Relaxed surfaces of Sr3Ag5 (R-3m)

Miller indices refer to the conventional cell with roughly a = 4.8 Å, c = 69.2 Å. A slab's termination, or an adsorbate's site, needn't be the most stable one. Unless it was free, the lattice is the bulk crystal's, which may come from another functional.

A (0001) slab (10 Ag and 6 Sr atoms), relaxed in r2SCAN+rVV10:
16
Lattice="4.7308 0 0 -2.3654 4.097 0 0 0 35.3648" pbc="T T F"
Sr 0 0 7.72
Ag 2.365 1.366 9.589
Ag 0 2.731 9.589
Sr 0 0 11.677
Ag 2.365 1.366 13.687
Ag 0 2.731 13.687
Sr 0 0 15.691
Ag 2.365 1.366 17.682
Ag 0 2.731 17.682
Sr 0 0 19.674
Ag 2.365 1.366 21.677
Ag 0 2.731 21.677
Sr 0 0 23.687
Ag 2.365 1.366 25.776
Ag 0 2.731 25.776
Sr 0 0 27.645
